Relaxed structures: Cmcm YBO3(100) on Fm-3m GeTe(100)

2 cells of YBO3(100) on 6 of GeTe(100), with [001] along [011]; the film is strained by −3.3% and −4.6% in the plane and +3.5% along its normal. The learned potential PET-MAD placed the film on the substrate, for up to three pairs of terminations. DFT then relaxed up to 6 Å on each side of the interface, with the rest of the substrate held and the rest of the film rigid, and the same atoms of each slab alone.

The interface (48 B, 48 Ge, 144 O, 48 Te and 48 Y atoms), relaxed in r2SCAN+rVV10:
336
Lattice="8.4071 0 0 0 12.6107 0 0 0 60.48" pbc="T T F"
Te 0.001 4.084 7.636
Te 4.204 4.084 7.636
Te 0.001 8.288 7.636
Te 4.204 8.288 7.636
Te 0.001 12.491 7.636
Te 4.204 12.491 7.636
Ge 2.103 2.268 7.808
Ge 6.306 2.268 7.808
Ge 2.103 6.472 7.808
Ge 6.306 6.472 7.808
Ge 2.103 10.676 7.808
Ge 6.306 10.676 7.808
Ge 4.2 0.091 10.47
Ge 8.403 0.091 10.47
Ge 4.2 4.295 10.47
Ge 8.403 4.295 10.47
Ge 4.2 8.499 10.47
Ge 8.403 8.499 10.47
Te 2.103 2.001 10.59
Te 6.306 2.001 10.59
Te 2.103 6.205 10.59
Te 6.306 6.205 10.59
Te 2.103 10.408 10.59
Te 6.306 10.408 10.59
Te 0 0 13.613
Te 4.204 0 13.613
Ge 2.102 2.102 13.613
Ge 6.305 2.102 13.613
Te 0 4.204 13.613
Te 4.204 4.204 13.613
Ge 2.102 6.305 13.613
Ge 6.305 6.305 13.613
Te 0 8.407 13.613
Te 4.204 8.407 13.613
Ge 2.102 10.509 13.613
Ge 6.305 10.509 13.613
Ge 0 0 16.585
Ge 4.204 0 16.585
Te 2.102 2.102 16.585
Te 6.305 2.102 16.585
Ge 0 4.204 16.585
Ge 4.204 4.204 16.585
Te 2.102 6.305 16.585
Te 6.305 6.305 16.585
Ge 0 8.407 16.585
Ge 4.204 8.407 16.585
Te 2.102 10.509 16.585
Te 6.305 10.509 16.585
Te 0 0 19.557
Te 4.204 0 19.557
Ge 2.102 2.102 19.557
Ge 6.305 2.102 19.557
Te 0 4.204 19.557
Te 4.204 4.204 19.557
Ge 2.102 6.305 19.557
Ge 6.305 6.305 19.557
Te 0 8.407 19.557
Te 4.204 8.407 19.557
Ge 2.102 10.509 19.557
Ge 6.305 10.509 19.557
Ge 0 0 22.53
Ge 4.204 0 22.53
Te 2.102 2.102 22.53
Te 6.305 2.102 22.53
Ge 0 4.204 22.53
Ge 4.204 4.204 22.53
Te 2.102 6.305 22.53
Te 6.305 6.305 22.53
Ge 0 8.407 22.53
Ge 4.204 8.407 22.53
Te 2.102 10.509 22.53
Te 6.305 10.509 22.53
Ge 1.964 2.182 25.385
Ge 6.164 6.209 25.391
Te 4.188 0.002 25.52
Te 0.009 4.189 25.476
Te 4.211 4.19 25.477
Te 4.241 8.379 25.495
Te 8.391 8.376 25.516
Te 0.039 12.607 25.498
Ge 6.14 2.144 25.582
Ge 1.938 6.233 25.584
Ge 1.958 10.482 25.606
Ge 6.165 10.504 25.607
Ge 3.926 8.449 28.22
Ge 8.243 8.478 28.248
Ge 4.054 12.437 28.242
Ge 8.12 12.53 28.219
Te 6.36 1.989 28.35
Te 2.149 6.375 28.369
Te 2.089 10.443 28.379
Te 6.294 10.525 28.395
Te 6.475 6.253 28.924
Te 2.276 2.097 28.967
Ge 0.114 4.143 29.615
Ge 4.319 4.131 29.623
Y 0.268 0.93 31.246
Y 4.378 0.936 31.241
O 5.233 3.195 31.189
O 7.745 3.211 31.162
O 1.031 5.071 31.19
O 3.542 5.058 31.166
Y 0.175 7.324 31.247
Y 4.464 7.34 31.24
O 5.277 9.387 31.209
O 7.758 9.388 31.189
O 1.073 11.489 31.21
O 3.553 11.482 31.189
B 6.496 2.832 31.764
B 2.291 5.433 31.768
B 6.521 9.094 31.792
B 2.318 11.778 31.794
O 6.524 1.351 31.894
O 2.319 6.913 31.901
O 2.325 0.658 32.021
O 6.523 7.602 32.017
Y 0.215 10.438 33.043
Y 4.42 10.436 33.045
O 5.265 12.459 33.147
B 6.515 0.515 33.173
B 2.313 1.468 33.239
O 1.048 2.138 33.2
O 3.572 2.141 33.224
O 6.512 3.378 33.177
O 2.308 4.885 33.179
O 5.248 6.125 33.201
O 7.773 6.121 33.219
B 6.513 6.795 33.237
B 2.312 7.749 33.178
O 1.06 8.415 33.152
O 3.559 8.421 33.161
O 6.525 9.7 33.225
O 2.32 11.172 33.225
O 7.763 12.455 33.159
Y 0.206 4.131 33.258
Y 4.41 4.131 33.26
O 6.511 1.325 34.423
O 2.309 6.937 34.426
O 2.305 0.643 34.469
O 6.509 7.617 34.468
B 6.514 2.794 34.596
B 2.308 5.468 34.598
B 6.516 9.128 34.61
B 2.312 11.743 34.612
Y 0.209 0.949 35.219
Y 4.406 0.953 35.222
O 5.307 3.165 35.232
O 7.723 3.16 35.232
O 1.101 5.097 35.234
O 3.518 5.101 35.233
Y 0.203 7.309 35.219
Y 4.414 7.311 35.221
O 5.296 9.459 35.246
O 1.091 11.412 35.248
O 7.733 9.451 35.256
O 3.53 11.422 35.254
O 7.73 0.015 37.019
O 1.101 1.94 37.018
O 3.524 1.957 37.014
Y 0.211 4.129 37.047
Y 4.416 4.13 37.041
O 5.307 6.302 37.013
O 7.73 6.321 37.019
O 1.101 8.246 37.018
O 3.524 8.263 37.014
Y 0.211 10.434 37.047
Y 4.416 10.436 37.041
O 5.307 12.607 37.013
B 2.311 2.313 37.65
B 6.52 5.95 37.651
B 2.311 8.618 37.65
B 6.52 12.255 37.651
O 2.313 3.789 37.808
O 6.517 4.473 37.81
O 2.313 10.094 37.808
O 6.517 10.779 37.81
O 6.516 0.224 39.056
Y 0.212 0.976 39.056
Y 4.414 0.977 39.055
O 2.312 1.733 39.056
O 5.259 2.971 39.057
O 7.76 2.97 39.056
B 6.511 3.646 39.056
B 2.318 4.615 39.056
O 1.065 5.284 39.055
O 3.568 5.291 39.056
O 6.516 6.53 39.056
Y 0.212 7.281 39.056
Y 4.414 7.283 39.055
O 2.312 8.038 39.056
O 5.259 9.277 39.057
O 7.76 9.276 39.056
B 6.511 9.951 39.056
B 2.318 10.921 39.056
O 1.065 11.589 39.055
O 3.568 11.596 39.056
O 2.312 3.789 40.304
O 6.518 4.472 40.304
O 2.312 10.094 40.304
O 6.518 10.778 40.304
B 2.311 2.312 40.462
B 6.52 5.949 40.463
B 2.311 8.617 40.462
B 6.52 12.255 40.463
O 7.729 0.016 41.093
O 1.101 1.939 41.095
O 3.524 1.957 41.098
Y 0.211 4.128 41.067
Y 4.415 4.13 41.07
O 5.307 6.3 41.099
O 7.729 6.322 41.093
O 1.101 8.245 41.095
O 3.524 8.263 41.098
Y 0.211 10.434 41.067
Y 4.415 10.436 41.07
O 5.307 12.606 41.099
Y 0.211 0.976 42.899
Y 4.416 0.978 42.894
O 5.307 3.149 42.865
O 7.73 3.168 42.871
O 1.101 5.093 42.87
O 3.524 5.11 42.867
Y 0.211 7.282 42.899
Y 4.416 7.283 42.894
O 5.307 9.454 42.865
O 7.73 9.473 42.871
O 1.101 11.398 42.87
O 3.524 11.415 42.867
B 6.52 2.798 43.503
B 2.311 5.466 43.503
B 6.52 9.103 43.503
B 2.311 11.771 43.503
O 2.313 0.636 43.66
O 6.517 1.321 43.662
O 2.313 6.941 43.66
O 6.517 7.626 43.662
B 6.511 0.493 44.909
B 2.318 1.462 44.908
O 1.065 2.131 44.907
O 3.568 2.138 44.909
O 6.516 3.377 44.909
Y 0.212 4.129 44.908
Y 4.414 4.13 44.907
O 2.312 4.885 44.908
O 5.259 6.124 44.909
O 7.76 6.123 44.909
B 6.511 6.798 44.909
B 2.318 7.768 44.908
O 1.065 8.437 44.907
O 3.568 8.443 44.909
O 6.516 9.682 44.909
Y 0.212 10.434 44.908
Y 4.414 10.435 44.907
O 2.312 11.191 44.908
O 5.259 12.43 44.909
O 7.76 12.428 44.909
O 2.312 0.636 46.156
O 6.518 1.32 46.157
O 2.312 6.942 46.156
O 6.518 7.625 46.157
B 6.52 2.796 46.315
B 2.311 5.465 46.315
B 6.52 9.102 46.315
B 2.311 11.77 46.315
Y 0.211 0.976 46.919
Y 4.415 0.978 46.922
O 7.729 3.169 46.946
O 1.101 5.092 46.947
O 3.524 5.11 46.95
Y 0.211 7.281 46.919
Y 4.415 7.283 46.922
O 7.729 9.474 46.946
O 1.101 11.397 46.947
O 3.524 11.415 46.95
O 5.307 3.148 46.952
O 5.307 9.453 46.952
O 5.304 0.012 48.735
O 7.729 0.011 48.735
O 1.101 1.942 48.733
O 3.525 1.942 48.736
Y 0.211 4.13 48.716
Y 4.414 4.13 48.712
O 5.304 6.317 48.735
O 7.729 6.317 48.735
O 1.101 8.248 48.733
O 3.525 8.248 48.736
Y 0.211 10.435 48.716
Y 4.414 10.435 48.712
B 2.313 2.284 49.368
B 6.517 5.976 49.368
B 2.313 8.589 49.368
B 6.517 12.281 49.368
O 2.312 3.788 49.512
O 6.515 4.472 49.512
O 2.312 10.094 49.512
O 6.515 10.777 49.512
O 5.253 2.969 50.724
O 7.78 2.971 50.721
B 6.516 3.628 50.707
B 2.314 4.631 50.707
O 1.05 5.29 50.724
O 3.577 5.289 50.721
O 5.253 9.274 50.724
O 7.78 9.276 50.721
B 6.516 9.933 50.707
B 2.314 10.937 50.707
O 1.05 11.596 50.724
O 3.577 11.594 50.721
O 6.516 0.209 50.8
O 2.311 1.745 50.801
O 6.516 6.514 50.8
O 2.311 8.05 50.801
Y 0.21 0.978 50.939
Y 4.414 0.976 50.938
Y 0.21 7.283 50.939
Y 4.414 7.282 50.938
O 2.314 3.886 52.012
O 6.518 4.373 52.014
O 2.314 10.191 52.012
O 6.518 10.678 52.014
B 2.312 2.342 52.248
B 6.515 5.918 52.249
B 2.312 8.647 52.248
B 6.515 12.224 52.249
Y 0.211 4.132 52.521
Y 4.415 4.128 52.519
Y 0.211 10.438 52.521
Y 4.415 10.433 52.519
O 1.062 2.08 52.826
O 3.561 2.075 52.826
O 5.265 6.18 52.826
O 7.764 6.183 52.826
O 1.062 8.385 52.826
O 3.561 8.381 52.826
O 5.265 12.485 52.826
O 7.764 12.488 52.826

The strained slab of Cmcm YBO3(100) alone (48 B, 144 O and 48 Y atoms), relaxed in r2SCAN+rVV10:
240
Lattice="8.4071 0 0 0 12.6107 0 0 0 35.84" pbc="T T F"
O 5.278 3.018 7.081
O 7.779 3.019 7.082
O 1.074 5.225 7.082
O 3.575 5.225 7.081
O 5.277 9.324 7.082
O 7.779 9.323 7.081
O 1.074 11.531 7.081
O 3.576 11.529 7.082
Y 0.224 0.97 7.383
Y 4.428 0.967 7.383
Y 0.223 7.274 7.383
Y 4.426 7.275 7.383
B 6.529 2.756 7.662
B 2.324 5.487 7.662
B 6.528 9.061 7.662
B 2.325 11.793 7.662
O 2.326 0.719 7.901
O 6.529 1.218 7.901
O 2.325 7.025 7.901
O 6.528 7.524 7.901
Y 0.223 4.122 8.97
Y 4.426 4.121 8.967
Y 0.223 10.427 8.967
Y 4.426 10.427 8.971
O 6.528 3.357 9.105
O 2.325 4.885 9.105
O 6.529 9.663 9.105
O 2.324 11.191 9.105
B 6.529 0.471 9.195
B 2.326 1.466 9.195
O 1.065 2.13 9.182
O 3.588 2.129 9.183
O 5.266 6.113 9.182
O 7.79 6.114 9.182
B 6.528 6.777 9.195
B 2.325 7.771 9.195
O 1.063 8.435 9.182
O 3.587 8.435 9.183
O 5.268 12.418 9.182
O 7.792 12.419 9.182
O 2.325 0.625 10.393
O 6.528 1.313 10.392
O 2.324 6.931 10.393
O 6.528 7.618 10.392
B 6.529 2.82 10.535
B 2.324 5.423 10.535
B 6.529 9.125 10.535
B 2.324 11.729 10.535
Y 0.224 0.969 11.184
Y 4.427 0.969 11.186
O 5.315 3.157 11.168
O 7.742 3.158 11.168
O 1.111 5.085 11.168
O 3.538 5.086 11.167
Y 0.223 7.275 11.184
Y 4.426 7.274 11.186
O 5.315 9.463 11.167
O 7.742 9.463 11.168
O 1.111 11.391 11.169
O 3.538 11.391 11.166
O 7.742 0.007 12.957
O 1.113 1.932 12.956
O 3.535 1.949 12.953
Y 0.223 4.12 12.985
Y 4.428 4.122 12.98
O 5.319 6.293 12.951
O 7.742 6.312 12.957
O 1.113 8.237 12.956
O 3.535 8.254 12.953
Y 0.223 10.426 12.985
Y 4.428 10.427 12.98
O 5.319 12.598 12.951
B 2.323 2.305 13.589
B 6.532 5.942 13.589
B 2.323 8.61 13.589
B 6.532 12.247 13.589
O 2.325 3.78 13.746
O 6.529 4.465 13.748
O 2.325 10.086 13.746
O 6.529 10.77 13.748
O 6.528 0.216 14.994
Y 0.224 0.968 14.994
Y 4.426 0.969 14.993
O 2.324 1.724 14.994
O 5.271 2.963 14.995
O 7.772 2.962 14.994
B 6.523 3.637 14.995
B 2.33 4.607 14.994
O 1.077 5.276 14.993
O 3.58 5.282 14.995
O 6.528 6.521 14.994
Y 0.224 7.273 14.994
Y 4.426 7.275 14.993
O 2.324 8.03 14.994
O 5.271 9.269 14.995
O 7.772 9.268 14.994
B 6.523 9.943 14.995
B 2.33 10.912 14.994
O 1.077 11.581 14.993
O 3.58 11.588 14.995
O 2.324 3.781 16.242
O 6.53 4.464 16.243
O 2.324 10.086 16.242
O 6.53 10.769 16.243
B 2.323 2.304 16.401
B 6.532 5.941 16.401
B 2.323 8.609 16.401
B 6.532 12.246 16.401
O 7.741 0.008 17.032
O 1.113 1.931 17.033
O 3.535 1.949 17.036
Y 0.223 4.12 17.005
Y 4.428 4.122 17.008
O 5.319 6.292 17.038
O 7.741 6.313 17.032
O 1.113 8.236 17.033
O 3.535 8.254 17.036
Y 0.223 10.425 17.005
Y 4.428 10.427 17.008
O 5.319 12.598 17.038
Y 0.223 0.968 18.837
Y 4.428 0.969 18.832
O 5.319 3.14 18.804
O 7.742 3.16 18.809
O 1.113 5.085 18.808
O 3.535 5.101 18.805
Y 0.223 7.273 18.837
Y 4.428 7.275 18.832
O 5.319 9.446 18.804
O 7.742 9.465 18.809
O 1.113 11.39 18.808
O 3.535 11.407 18.805
B 6.532 2.789 19.441
B 2.323 5.457 19.441
B 6.532 9.095 19.441
B 2.323 11.763 19.441
O 2.325 0.628 19.599
O 6.529 1.312 19.6
O 2.325 6.933 19.599
O 6.529 7.618 19.6
B 6.523 0.485 20.847
B 2.33 1.454 20.847
O 1.077 2.123 20.846
O 3.58 2.13 20.847
O 6.528 3.369 20.847
Y 0.224 4.12 20.847
Y 4.426 4.122 20.845
O 2.324 4.877 20.847
O 5.271 6.116 20.848
O 7.772 6.115 20.847
B 6.523 6.79 20.847
B 2.33 7.76 20.847
O 1.077 8.428 20.846
O 3.58 8.435 20.847
O 6.528 9.674 20.847
Y 0.224 10.426 20.847
Y 4.426 10.427 20.845
O 2.324 11.182 20.847
O 5.271 12.421 20.848
O 7.772 12.42 20.847
O 2.324 0.628 22.095
O 6.53 1.311 22.095
O 2.324 6.933 22.095
O 6.53 7.617 22.095
B 6.532 2.788 22.253
B 2.323 5.457 22.253
B 6.532 9.094 22.253
B 2.323 11.762 22.253
Y 0.223 0.967 22.857
Y 4.428 0.969 22.861
O 5.319 3.139 22.89
O 7.741 3.161 22.884
O 1.113 5.084 22.886
O 3.535 5.102 22.888
Y 0.223 7.273 22.857
Y 4.428 7.275 22.861
O 5.319 9.445 22.89
O 7.741 9.466 22.884
O 1.113 11.389 22.886
O 3.535 11.407 22.888
O 5.316 0.003 24.674
O 7.741 0.003 24.673
O 1.113 1.934 24.671
O 3.537 1.934 24.674
Y 0.223 4.121 24.654
Y 4.426 4.122 24.651
O 5.316 6.309 24.674
O 7.741 6.308 24.673
O 1.113 8.239 24.671
O 3.537 8.239 24.674
Y 0.223 10.427 24.654
Y 4.426 10.427 24.651
B 2.325 2.275 25.306
B 6.529 5.968 25.306
B 2.325 8.581 25.306
B 6.529 12.273 25.306
O 2.325 3.78 25.45
O 6.527 4.463 25.45
O 2.325 10.085 25.45
O 6.527 10.769 25.45
B 6.528 3.62 26.645
B 2.326 4.623 26.645
B 6.528 9.925 26.645
B 2.326 10.929 26.645
O 6.528 0.2 26.738
O 2.323 1.737 26.739
O 5.265 2.961 26.662
O 7.792 2.962 26.659
O 1.062 5.282 26.662
O 3.589 5.28 26.66
O 6.528 6.506 26.738
O 2.323 8.042 26.739
O 5.265 9.266 26.662
O 7.792 9.268 26.659
O 1.062 11.587 26.662
O 3.589 11.586 26.66
Y 0.222 0.97 26.877
Y 4.426 0.968 26.876
Y 0.222 7.275 26.877
Y 4.426 7.273 26.876
O 2.325 3.878 27.951
O 6.53 4.365 27.952
O 2.325 10.183 27.951
O 6.53 10.67 27.952
B 2.324 2.334 28.186
B 6.527 5.91 28.187
B 2.324 8.639 28.186
B 6.527 12.216 28.187
Y 0.223 4.124 28.459
Y 4.427 4.12 28.457
Y 0.223 10.429 28.459
Y 4.427 10.425 28.457
O 1.074 2.072 28.764
O 3.573 2.067 28.764
O 5.277 6.171 28.764
O 7.776 6.175 28.764
O 1.074 8.377 28.764
O 3.573 8.373 28.764
O 5.277 12.477 28.764
O 7.776 12.48 28.764
